Relaxed structures: amorphous SiO2/HfO2 with an oxide layer of 75% Ta and 25% Po

Each slab has the added oxide between SiO2 below and HfO2 above. Learned potentials melted, quenched and relaxed it. DFT then relaxed only its middle, for up to 12 steps.

A slab (Hf24O115Po2Si24Ta6), relaxed in r2SCAN:
171
Lattice="10.5 0 0 0 10.5 0 0 0 30" pbc="T T F"
O 6.418 1.572 5.469
O 6.151 4.342 5.495
O 4.098 6.416 5.47
O 1.29 6.825 5.515
O 8.534 3.008 5.642
O 9.166 7.465 5.615
O 7.341 9.453 5.776
O 0.769 2.7 6.041
Si 6.956 3.012 6.039
O 6.619 6.899 6.046
O 4.811 10.078 6.034
O 10.021 4.987 6.104
Si 5.498 5.743 6.103
Si 6.309 0.128 6.229
Si 10.364 6.546 6.245
Si 2.75 7.057 6.209
Si 7.791 7.989 6.329
Si 9.867 3.431 6.45
O 2.774 8.665 6.44
O 2.642 0.963 6.499
Si 3.431 10.082 6.863
Si 2.055 2.389 6.997
O 3.116 3.634 7.018
O 5.06 5.32 7.609
O 2.64 6.227 7.603
O 6.863 2.955 7.672
O 6.517 0.387 7.814
O 10.346 6.828 7.856
O 8.091 8.083 7.937
O 9.66 3.035 8.024
Si 3.524 4.917 7.962
O 3.594 10.123 8.47
O 1.585 2.335 8.556
Si 6.589 1.735 8.699
Si 9.029 7.041 8.776
O 8.13 5.674 8.95
Si 0.064 2.284 9.154
O 5.219 2.372 9.339
O 10.004 0.765 9.479
O 3.656 4.471 9.544
O 7.574 1.386 9.932
O 5.768 7.14 10.029
Si 6.94 5.987 10.112
O 9.747 7.55 10.108
Si 3.511 10.024 10.058
Si 4.912 3.672 10.239
O 6.259 4.577 10.352
O 4.886 0.239 10.548
Si 8.773 0.451 10.526
O 10.474 3.122 10.517
O 3.615 8.485 10.596
O 2.254 0.264 10.814
O 8.279 9.41 10.824
Si 4.936 7.818 11.282
O 7.753 6.679 11.393
Si 8.828 7.971 11.361
O 4.707 3.229 11.798
O 9.17 0.891 12.012
Si 0.55 3.491 11.991
Si 5.221 0.072 12.121
O 0.592 5.107 12.102
O 1.875 2.533 12.193
O 5.684 9.017 12.156
Si 2.31 0.962 12.306
O 4.611 6.706 12.406
O 6.272 1.194 12.678
O 3.821 0.547 12.832
O 9.595 7.752 12.762
Si 5.677 2.768 13.017
O 7.147 3.42 13.147
O 9.933 3.175 13.164
Po 9.427 5.738 13.338
O 1.406 0.357 13.515
Hf 8.453 1.921 13.483
Si 4.584 6.718 14.046
O 4.861 2.742 14.39
O 5.834 5.856 14.617
O 3.24 6.013 14.56
O 4.635 8.213 14.655
O 0.291 5.63 14.75
O 1.805 8.256 14.84
O 6.756 9.895 14.825
O 8.388 6.559 15.164
Ta 1.961 10.032 15.166
O 8.953 1.531 15.352
O 3.73 10.412 15.645
Ta 1.723 6.308 15.692
Ta 5.505 9.387 15.909
O 7.892 4.045 15.953
Ta 7.048 5.799 16.092
Po 4.466 2.492 16.398
O 1.065 0.262 16.586
O 2.095 4.786 16.711
O 6.232 7.682 16.703
O 5.81 0.93 16.765
O 5.53 4.149 16.848
Ta 8.846 2.644 16.858
O 1.069 7.43 17.047
O 10.233 3.75 17.195
O 7.434 5.825 18.122
O 9.693 1.555 18.335
O 7.445 2.519 18.322
O 4.956 9.412 18.404
O 1.951 2.386 18.54
Hf 1.181 4.375 18.547
O 2.22 9.28 18.57
O 7.424 9.489 18.583
Hf 0.989 0.512 18.699
O 4.828 2.426 18.666
O 10.302 6.013 18.709
O 10.239 9.254 18.691
O 5.033 5.966 18.757
O 2.268 6.127 18.751
Hf 6.268 7.692 18.812
Hf 6.228 0.631 18.878
Hf 6.122 4.207 18.906
Ta 1.052 7.694 18.989
Hf 3.399 2.407 20.137
Hf 8.909 2.356 20.1
Hf 8.915 5.834 20.078
Hf 3.622 9.412 20.075
Hf 8.846 9.432 20.09
O 2.486 4.198 20.234
O 7.71 4.172 20.212
Hf 3.624 5.961 20.182
O 7.78 7.548 20.159
O 2.446 0.61 20.261
O 7.68 0.747 20.334
O 10.259 3.998 20.384
O 4.995 0.588 20.509
O 2.437 7.739 20.487
O 5.026 7.767 20.525
O 10.265 0.652 20.557
O 4.98 4.134 20.586
O 10.279 7.639 20.591
O 3.863 2.392 22.216
O 9.113 2.392 22.219
O 3.863 5.894 22.216
O 9.113 5.893 22.218
O 3.863 9.392 22.215
O 9.113 9.39 22.218
O 1.14 2.389 22.418
O 6.392 2.391 22.414
O 1.141 5.889 22.416
O 6.392 5.89 22.413
O 1.141 9.389 22.415
O 6.391 9.392 22.412
Hf 0.03 0.637 22.703
Hf 5.28 0.642 22.7
Hf 0.028 4.138 22.704
Hf 5.28 4.142 22.699
Hf 0.028 7.638 22.703
Hf 5.279 7.641 22.698
Hf 2.616 2.389 23.803
Hf 7.865 2.39 23.803
Hf 2.616 5.888 23.803
Hf 7.866 5.89 23.803
Hf 2.617 9.387 23.802
Hf 7.864 9.39 23.802
O 1.471 0.638 24.228
O 3.913 0.64 24.172
O 6.72 0.641 24.225
O 9.162 0.639 24.176
O 1.471 4.139 24.231
O 3.911 4.141 24.171
O 6.72 4.142 24.227
O 9.161 4.142 24.177
O 1.472 7.639 24.228
O 3.913 7.641 24.174
O 6.721 7.641 24.225
O 9.162 7.641 24.178

A slab (Hf24O115Po2Si24Ta6), relaxed in r2SCAN:
171
Lattice="10.5 0 0 0 10.5 0 0 0 30" pbc="T T F"
O 5.259 4.156 5.439
O 2.559 4.74 5.369
O 4.433 6.752 5.383
O 10.474 4.151 5.706
Si 4.066 5.213 5.817
O 2.59 8.597 5.816
O 5.955 1.586 5.924
O 5.133 9.379 5.879
O 7.864 3.404 6.117
O 10.284 9.016 6.094
Si 4.122 8.143 6.222
Si 6.244 3.152 6.303
Si 1.242 4.993 6.321
O 0.971 6.608 6.352
O 7.634 10.082 6.38
Si 6.064 0.06 6.537
Si 1.165 8.214 6.523
Si 9.262 3.897 6.781
Si 8.955 9.348 7.019
O 3.843 5.244 7.416
O 9.126 5.378 7.423
O 8.441 7.936 7.593
O 5.896 3.523 7.849
O 4.256 7.725 7.82
O 1.379 4.453 7.872
O 5.434 0.229 8.037
O 9.848 2.943 7.996
O 1.408 8.662 8.056
O 6.817 6.023 8.197
O 9.446 10.3 8.233
Si 8.358 6.497 8.273
Si 3.867 6.323 8.61
Si 6.134 4.733 8.911
Si 0.545 3.571 8.97
O 1.129 0.378 9.424
O 2.593 6.807 9.448
Si 2.276 8.419 9.444
O 3.602 9.322 9.481
Si 4.696 10.479 9.458
O 3.769 1.322 9.598
O 4.856 5.486 9.611
Si 10.056 0.046 9.692
O 8.876 6.659 9.75
O 1.657 2.807 9.788
O 7.119 4.077 10.031
Si 2.235 1.354 10.104
O 10.276 4.485 10.14
O 9.333 1.391 10.267
O 5.767 10.22 10.646
Po 7.536 2.163 10.796
O 9.835 9.343 10.768
Si 9.653 5.805 10.87
O 1.754 8.736 10.945
O 0.293 6.796 11.409
O 2.26 1.03 11.651
Si 0.351 8.392 11.671
O 8.598 5.77 12.107
O 8.583 3.154 12.155
O 7.361 8.156 12.483
O 6.895 0.896 12.611
Po 5.9 9.476 12.784
O 0.03 1.594 13.018
Si 1.624 1.262 13.102
Si 7.812 6.669 13.191
O 0.16 8.635 13.255
Si 9.425 2.679 13.49
O 2.527 2.466 13.684
O 6.515 5.857 13.654
O 1.838 10.412 13.888
O 4.19 4.941 14.089
Si 6.777 1.483 14.202
O 10.241 3.835 14.246
O 5.469 2.398 14.312
O 4.941 7.787 14.365
O 8.226 2.148 14.455
O 8.694 7.028 14.493
O 6.587 10.438 14.782
Ta 3.7 3.293 14.904
Ta 0.726 9.258 15.03
O 2.353 8.15 15.239
Ta 5.43 5.863 15.274
Si 3.911 8.257 15.549
O 9.765 10.406 15.523
Si 0.353 3.977 15.78
O 1.986 4.022 15.78
O 4.448 9.687 16.123
O 7.12 5.575 16.158
O 1.741 10.471 16.327
O 3.798 2.023 16.395
O 4.726 4.369 16.365
O 10.035 5.253 16.363
Ta 8.687 6.684 16.395
O 10.328 7.99 16.427
O 10.452 2.579 16.574
O 4.344 7.065 16.612
O 7.249 8.109 16.788
O 7.688 1.251 16.896
Hf 6.559 10.054 16.979
Ta 9.618 0.993 17.157
Ta 3.211 0.243 17.404
Hf 3.784 3.439 18.025
O 10.491 10.134 18.189
O 5.203 0.467 18.262
O 2.944 9.15 18.319
O 3.098 5.234 18.39
O 2.55 1.72 18.517
O 8.959 6.861 18.452
Hf 0.194 8.144 18.568
O 7.746 9.764 18.582
O 8.682 4.13 18.67
Hf 3.821 7.224 18.738
O 5.598 3.39 18.762
O 5.702 6.201 18.934
O 9.144 1.541 18.969
Hf 7.467 2.682 19.101
O 1.773 7.092 19.143
Hf 7.137 7.811 19.33
O 5.231 8.61 19.35
O 0.955 3.621 19.99
O 9.829 8.62 20.219
O 3.567 3.681 20.312
Hf 8.937 5.165 20.317
Hf 1.985 5.288 20.279
Hf 5.553 10.381 20.348
Hf 8.998 10.38 20.312
Hf 1.989 1.991 20.434
Hf 5.411 4.815 20.375
O 7.144 1.183 20.643
O 7.242 3.857 20.717
O 3.833 0.962 20.844
O 0.166 6.057 20.844
O 3.821 6.328 20.759
O 7.417 6.402 20.798
O 7.207 9.133 20.844
O 0.301 1.012 20.872
O 2.005 5.082 22.481
O 5.507 5.083 22.482
O 9.008 5.082 22.48
O 2.007 10.331 22.483
O 5.505 10.332 22.483
O 9.008 10.332 22.483
O 2.007 2.357 22.675
O 5.507 2.357 22.677
O 9.004 2.358 22.675
O 2.006 7.609 22.673
O 5.506 7.609 22.676
O 9.006 7.608 22.675
Hf 0.255 1.242 22.965
Hf 3.756 1.242 22.966
Hf 7.255 1.243 22.966
Hf 0.255 6.493 22.963
Hf 3.756 6.494 22.964
Hf 7.256 6.494 22.964
Hf 2.007 3.828 24.064
Hf 5.507 3.829 24.065
Hf 9.006 3.829 24.064
Hf 2.006 9.078 24.065
Hf 5.507 9.079 24.066
Hf 9.007 9.078 24.066
O 0.255 5.123 24.438
O 3.755 5.123 24.438
O 7.258 5.122 24.438
O 0.257 10.373 24.44
O 3.756 10.372 24.441
O 7.256 10.371 24.44
O 0.255 2.681 24.488
O 3.756 2.681 24.491
O 7.256 2.681 24.493
O 0.257 7.93 24.489
O 3.755 7.931 24.49
O 7.257 7.93 24.492

A slab (Hf24O115Po2Si24Ta6), relaxed in r2SCAN:
171
Lattice="10.5 0 0 0 10.5 0 0 0 29" pbc="T T F"
O 8.712 0.802 5.069
O 3.571 0.845 5.236
O 0.924 1.578 5.184
O 3.072 6.178 5.225
O 9.361 3.34 5.311
O 2.744 3.464 5.325
O 8.337 8.736 5.511
O 6.132 10.405 5.467
Si 9.87 1.815 5.649
O 0.664 5.128 5.632
O 8.807 6.131 5.721
O 4.128 8.732 5.695
Si 2.43 1.911 5.753
Si 7.721 10.218 5.813
Si 2.249 4.91 5.873
Si 4.583 10.281 5.994
Si 9.651 4.77 6.055
Si 3.612 7.319 6.281
Si 8.448 7.494 6.551
O 4.711 6.505 7.159
O 7.008 7.413 7.245
O 9.931 1.533 7.253
O 2.352 7.602 7.291
O 2.51 1.845 7.38
O 7.852 10.403 7.425
O 2.392 4.998 7.498
O 4.439 0.126 7.597
O 9.295 4.494 7.628
O 9.434 7.773 7.829
O 7.606 2.42 7.921
O 6.715 4.896 8.009
Si 6.062 6.389 8.02
Si 8.604 1.15 8.106
Si 2.115 6.365 8.33
Si 3.667 1.329 8.399
Si 7.96 3.932 8.38
O 4.771 2.489 8.775
O 0.633 6.351 8.991
Si 10.01 7.473 9.328
O 5.78 6.873 9.532
O 9.031 0.868 9.633
O 3.023 6.372 9.672
O 3.666 0.541 9.834
O 8.297 4.051 9.918
O 0.299 8.756 10.003
O 6.567 0.661 10.14
Si 4.386 3.091 10.293
O 5.092 4.502 10.438
O 2.772 3.091 10.496
O 8.967 6.947 10.478
Si 5.055 0.57 10.743
Si 5.49 6 10.849
Si 7.991 0.886 10.89
O 0.179 3.248 10.925
Si 9.123 3.583 11.217
Si 2.713 6.331 11.267
O 4.963 2.07 11.452
Si 0.953 8.902 11.494
Si 1.635 3.48 11.614
O 8.274 2.28 11.7
O 5.053 9.797 11.681
O 1.966 5.052 11.847
O 6.785 6.012 11.76
O 4.261 6.524 11.821
O 1.865 7.579 11.79
O 2.041 10.076 11.791
Si 8.385 6.321 11.903
O 8.217 10.217 11.955
O 9.066 4.871 12.172
O 10.321 8.938 12.624
O 1.634 2.715 13.034
Po 3.545 9.406 13.063
O 8.43 7.17 13.236
Si 9.222 9.98 13.201
O 10.076 0.835 13.518
O 3.811 0.797 13.795
O 4.638 3.907 13.837
O 6.537 0.728 14.281
Ta 5.277 2.077 14.377
Ta 0.533 2.061 14.518
O 10.021 3.702 14.463
Po 5.099 5.776 14.458
O 8.529 9.478 14.55
O 3.304 6.56 14.746
O 2.119 9.306 14.677
O 0.31 6.651 14.788
O 7.001 3.157 14.953
Hf 8.99 7.404 15.157
O 4.795 9.504 15.497
O 1.866 1.379 15.633
Ta 8.592 3.658 15.741
O 8.505 5.501 15.816
Hf 1.747 7.461 15.771
Hf 6.755 9.858 15.86
O 4.658 1.823 16.056
O 9.746 1.952 16.119
Ta 3.162 10.379 16.054
O 7.267 8.025 16.198
O 5.385 5.231 16.308
O 10.351 8.57 16.358
O 2.555 8.936 17.071
O 6.33 0.344 17.594
O 1.33 6.555 17.578
O 8.822 3.683 17.759
O 3.444 0.561 17.856
O 3.994 6.771 17.919
O 8.835 10.43 17.904
O 0.781 0.094 18.01
O 6.18 3.492 17.991
O 0.839 3.578 17.958
O 3.674 3.61 17.984
Hf 10.254 1.829 18.197
Ta 4.875 5.15 18.172
O 9.205 7.121 18.159
Ta 10.132 8.988 18.18
Hf 5.009 1.856 18.259
Hf 10.369 5.342 18.375
O 6.446 5.564 19.266
Hf 2.567 7.093 19.333
Hf 7.58 3.537 19.446
O 1.081 8.614 19.427
O 6.494 8.726 19.38
Hf 2.329 10.445 19.442
Hf 7.428 10.468 19.411
Hf 2.289 3.512 19.488
Hf 7.657 7.184 19.498
O 1.214 1.786 19.692
O 6.436 1.746 19.757
O 8.969 1.926 19.782
O 1.228 5.36 19.797
O 3.744 1.843 19.933
O 8.947 5.212 19.911
O 3.773 5.252 19.908
O 3.552 8.831 19.936
O 8.982 8.916 19.92
O 2.551 0.072 21.566
O 7.803 0.066 21.564
O 2.552 3.56 21.557
O 7.806 3.578 21.556
O 2.557 7.049 21.563
O 7.809 7.077 21.555
O 5.08 3.569 21.744
O 5.082 7.065 21.746
O 5.075 0.07 21.76
O 10.33 0.068 21.771
O 10.329 3.571 21.758
O 10.336 7.072 21.755
Hf 3.96 1.82 22.047
Hf 9.217 1.821 22.049
Hf 3.961 5.315 22.041
Hf 9.216 5.323 22.042
Hf 3.968 8.814 22.044
Hf 9.216 8.818 22.054
Hf 6.548 0.07 23.145
Hf 1.3 3.567 23.146
Hf 6.545 3.573 23.137
Hf 1.3 7.063 23.148
Hf 6.55 7.068 23.137
Hf 1.301 0.067 23.154
O 2.59 1.82 23.523
O 7.836 1.827 23.511
O 2.59 5.306 23.517
O 7.837 5.327 23.508
O 2.592 8.81 23.511
O 7.84 8.819 23.52
O 0.149 1.821 23.579
O 5.398 1.826 23.57
O 0.147 5.321 23.575
O 5.395 5.319 23.566
O 0.152 8.813 23.584
O 5.401 8.816 23.569

A slab (Hf24O115Po2Si24Ta6), relaxed in r2SCAN:
171
Lattice="10.5 0 0 0 10.5 0 0 0 30" pbc="T T F"
O 4.519 5.859 5.316
O 4.384 8.617 5.418
O 6.736 7.377 5.455
O 4.951 3.143 5.651
O 8.844 5.83 5.794
Si 5.155 7.275 5.839
O 5.227 0.574 5.853
O 8.979 3.137 5.992
O 2.621 10.382 6.105
O 0.638 4.596 6.25
Si 4.517 4.554 6.307
Si 4.161 9.939 6.325
Si 8.043 7.101 6.39
O 8.569 0.456 6.499
Si 9.541 4.578 6.509
O 9.036 8.365 6.452
O 1.422 2.11 6.56
Si 5.426 1.963 6.668
Si 8.461 1.982 7.014
O 3.075 4.313 7.001
Si 1.598 0.597 7.141
Si 1.624 3.633 7.114
O 6.899 2.22 7.234
Si 9.264 9.726 7.289
O 0.322 10.137 7.333
O 5.689 4.797 7.414
O 5.017 7.252 7.466
O 7.51 6.721 7.888
O 4.508 1.939 8.022
O 4.37 9.854 7.964
O 9.303 4.631 8.143
Si 6.006 6.187 8.187
O 9.339 2.092 8.396
O 2.257 0.732 8.619
O 1.1 3.578 8.668
Si 3.866 0.668 8.805
O 8.564 9.489 8.756
Si 10.008 3.449 9.028
O 5.732 5.985 9.746
Si 8.984 9.615 10.314
O 4.196 0.741 10.374
O 9.687 0.534 10.591
O 9.919 3.265 10.628
O 9.988 8.45 10.835
O 3.476 3.156 11.15
O 7.596 9.527 11.116
Po 0.7 1.69 11.162
O 6.748 4.112 11.281
Si 6.212 5.664 11.267
Si 4.159 1.726 11.671
O 7.288 6.747 11.731
O 10.318 6.077 11.8
O 5.218 8.467 12.119
Si 10.124 7.642 12.245
O 5.597 2.019 12.274
O 4.9 5.872 12.282
O 1.261 3.507 12.418
Si 2.92 4.046 12.405
O 2.306 5.549 12.422
Si 6.809 3.097 12.569
Ta 7.104 8.529 12.628
O 3.101 1.046 12.721
Si 0.718 5.117 12.728
O 0.538 0.897 13.014
O 7.966 1.994 12.956
Si 4.738 7.29 13.129
O 0.952 8.089 13.057
O 8.905 7.997 13.245
O 3.802 3.54 13.628
O 6.888 4.141 13.782
O 3.358 7.614 13.839
O 7.132 10.047 13.753
Si 1.944 0.863 13.903
Si 7.626 1.008 14.235
O 0.061 5.018 14.155
O 5.935 7.462 14.259
Si 1.966 8.279 14.294
O 2.122 9.888 14.551
O 1.912 2.11 14.953
O 8.991 0.794 15.091
O 6.418 1.594 15.164
O 2.282 4.725 15.315
Ta 3.777 3.491 15.588
Hf 0.431 3.622 15.643
O 8.948 3.664 15.58
O 5.293 4.461 15.626
O 1.527 7.421 15.623
Ta 7.299 4.527 15.656
O 7.562 6.363 16.022
O 5.364 9.698 16.22
Hf 5.932 7.783 16.397
O 4.212 1.933 16.633
O 4.119 6.906 16.568
O 10.382 9.501 16.598
Po 9.472 7.701 16.679
Ta 2.468 6.12 16.828
O 7.793 8.843 16.835
Ta 9.402 0.655 16.959
Ta 5.806 0.865 16.975
O 0.13 2.048 17.114
O 7.634 1.294 17.294
O 0.69 4.685 17.302
O 7.063 3.982 17.418
O 3.404 4.384 17.397
O 1.984 6.873 18.444
O 6.136 7.445 18.517
O 5.974 10.199 18.64
O 9.129 7.537 18.687
O 9.083 10.358 18.737
O 5.589 2.096 18.824
O 2.192 2.043 18.914
Hf 3.853 3.294 19.12
Hf 0.592 3.423 19.085
Hf 7.524 9.018 19.143
O 9.156 2.693 19.214
Hf 7.228 3.51 19.331
O 5.316 4.612 19.666
O 2.421 4.456 19.919
O 0.072 5.146 19.997
O 7.676 5.23 20.213
Hf 5.788 6.431 20.276
Hf 2.051 6.354 20.402
Hf 5.594 0.775 20.491
Hf 9.28 0.993 20.498
Hf 9.266 6.487 20.467
O 3.872 10.267 20.495
O 0.456 10.39 20.549
Hf 2.179 0.809 20.561
O 7.482 10.3 20.717
O 3.931 7.107 20.767
O 7.437 7.695 20.835
O 3.994 2.307 20.941
O 0.495 2.395 20.942
O 7.273 2.305 20.96
O 0.472 7.523 20.968
O 2.195 1.145 22.59
O 5.687 1.143 22.591
O 9.182 1.143 22.592
O 2.191 6.402 22.565
O 5.685 6.397 22.569
O 9.183 6.398 22.566
O 2.191 3.672 22.775
O 5.687 3.67 22.785
O 9.188 3.669 22.78
O 2.194 8.928 22.763
O 5.696 8.926 22.766
O 9.191 8.927 22.764
Hf 0.442 7.812 23.043
Hf 3.943 7.809 23.045
Hf 7.442 7.808 23.047
Hf 0.44 2.557 23.073
Hf 3.939 2.554 23.077
Hf 7.436 2.556 23.078
Hf 2.191 5.15 24.154
Hf 5.687 5.15 24.161
Hf 9.189 5.15 24.156
Hf 2.195 10.388 24.167
Hf 5.694 10.388 24.17
Hf 9.192 10.387 24.169
O 0.441 1.183 24.542
O 0.438 6.442 24.515
O 3.937 6.441 24.522
O 7.436 6.442 24.524
O 3.941 1.182 24.552
O 7.436 1.184 24.553
O 0.441 4.002 24.59
O 3.936 3.999 24.597
O 7.439 4.002 24.596
O 0.443 9.239 24.581
O 3.945 9.238 24.581
O 7.446 9.239 24.587

A slab (Hf24O115Po2Si24Ta6), relaxed in r2SCAN:
171
Lattice="10.5 0 0 0 10.5 0 0 0 30" pbc="T T F"
O 7.79 6.24 5.426
O 10.41 6.859 5.417
O 4.939 6.402 5.478
O 6.233 4.165 5.652
O 9.533 4.225 5.757
O 2.525 7.428 5.801
O 0.733 9.463 5.788
O 2.498 0.951 5.966
O 7.831 2.153 6.048
Si 6.339 5.727 5.982
Si 9.263 5.832 6.009
O 10.414 1.648 6.073
Si 0.988 7.881 6.137
O 5.089 1.95 6.21
Si 1.001 0.464 6.414
Si 6.422 2.822 6.519
Si 9.294 2.764 6.482
Si 3.802 6.824 6.593
Si 3.625 1.691 6.878
O 2.949 3.075 7.365
O 3.467 5.588 7.627
O 6.349 5.993 7.588
O 9.305 6.053 7.633
O 4.55 7.909 7.559
O 0.857 7.606 7.739
O 0.977 0.293 8.02
O 1.061 4.887 7.976
O 3.947 0.714 8.111
O 9.174 3.035 8.106
O 6.599 3.22 8.106
O 7.126 8.416 8.063
Si 2.572 4.368 8.239
Si 5.906 7.375 8.293
Si 0.24 6.236 8.369
O 9.079 9.995 8.752
O 6.504 0.295 8.856
Si 7.905 3.385 9.083
Si 7.565 9.588 9.082
Si 0.07 10.376 9.253
Si 4.968 0.716 9.376
O 2.893 4.052 9.792
O 7.933 4.867 9.784
O 5.478 7.202 9.809
O 0.477 6.343 9.957
O 0.831 9.237 10.127
O 10.493 1.171 10.189
O 4.665 2.109 10.193
O 7.991 2.396 10.395
O 4.534 10.037 10.382
O 7.383 8.864 10.575
Si 3.459 2.983 10.888
Si 6.273 7.742 11.092
O 2.194 2.021 11.341
Si 7.937 5.444 11.315
Si 0.197 6.372 11.543
Si 0.704 1.472 11.599
O 9.108 6.498 11.585
Si 1.278 9.143 11.684
O 6.72 6.357 11.778
Si 8.45 2.677 11.936
Si 4.349 9.631 11.944
O 2.832 9.059 12.015
O 10.117 2.572 12.162
O 3.972 3.747 12.199
O 5.314 8.361 12.192
O 8.08 4.195 12.289
O 0.667 5.069 12.326
O 0.701 7.75 12.256
O 0.72 0.024 12.399
O 7.769 1.768 13.039
O 4.733 0.148 13.075
Si 4.009 3.703 13.85
Ta 0.52 3.942 13.917
O 1.12 2.18 14.267
O 4.104 2.221 14.37
O 2.546 4.265 14.356
O 5.184 4.635 14.407
O 9.303 3.498 14.619
O 6.161 7.279 14.65
Po 7.954 8.248 14.556
O 6.818 10.341 14.706
O 9.458 0.43 14.772
O 2.636 10.486 14.772
Hf 4.785 0.509 15.009
Ta 7.899 1.446 14.967
O 8.732 6.465 15.016
O 0.566 5.362 15.156
Ta 0.909 0.552 15.296
Po 2.741 8.183 15.433
Ta 5.76 5.884 15.831
O 0.816 9.077 15.952
O 6.29 1.885 16.079
O 3.881 6.219 16.078
O 4.258 9.199 16.125
O 7.188 4.586 16.291
Hf 9.248 5.107 16.368
O 8.146 8.757 16.415
Hf 2.208 4.96 16.479
O 8.726 2.112 16.653
O 0.838 1.274 16.95
O 3.453 3.383 16.865
O 1.758 7.034 16.972
O 0.488 3.997 17.147
O 6.267 6.925 17.358
Hf 6.983 2.877 17.74
O 9.502 6.554 17.873
Ta 0.508 8.213 18.006
Hf 10.129 2.473 18.128
Hf 7.402 8.304 18.23
O 8.76 4.099 18.306
O 6.001 9.692 18.322
O 5.596 4.441 18.393
O 1.795 9.527 18.387
O 2.587 4.888 18.579
O 9.389 9.213 18.57
Ta 3.861 3.311 18.686
O 5.466 1.964 18.839
O 8.269 1.585 19.015
O 2.865 1.843 19.185
O 0.959 7.202 19.492
O 0.313 1.425 19.688
O 7.446 6.833 19.731
Hf 9.075 5.436 19.802
Hf 5.689 0.213 19.89
Hf 2.058 0.185 19.973
Hf 5.752 5.667 20.049
Hf 9.241 0.128 20.07
O 4.097 6.738 20.066
Hf 2.296 5.916 20.234
O 0.378 4.697 20.416
O 3.939 9.966 20.436
O 4.016 4.192 20.491
O 7.447 4.401 20.498
O 7.426 9.71 20.454
O 0.439 9.593 20.596
O 2.199 2.525 22.072
O 5.697 2.524 22.072
O 9.198 2.525 22.073
O 2.196 7.775 22.074
O 5.698 7.775 22.076
O 9.198 7.775 22.076
O 5.698 5.05 22.269
O 9.199 5.048 22.272
O 2.201 5.05 22.265
O 2.199 10.3 22.268
O 5.701 10.299 22.268
O 9.198 10.299 22.273
Hf 0.45 3.936 22.556
Hf 3.949 3.936 22.557
Hf 7.447 3.936 22.557
Hf 0.449 9.185 22.56
Hf 3.949 9.187 22.557
Hf 7.448 9.186 22.562
Hf 2.2 1.272 23.655
Hf 5.699 1.27 23.656
Hf 9.199 1.271 23.657
Hf 2.2 6.52 23.656
Hf 5.698 6.521 23.658
Hf 9.2 6.52 23.658
O 0.449 2.562 24.026
O 3.948 2.564 24.029
O 7.445 2.563 24.028
O 0.449 7.81 24.03
O 3.945 7.814 24.027
O 7.448 7.813 24.033
O 0.449 0.123 24.083
O 3.95 0.124 24.082
O 7.448 0.123 24.087
O 0.452 5.371 24.081
O 3.949 5.373 24.084
O 7.447 5.374 24.082
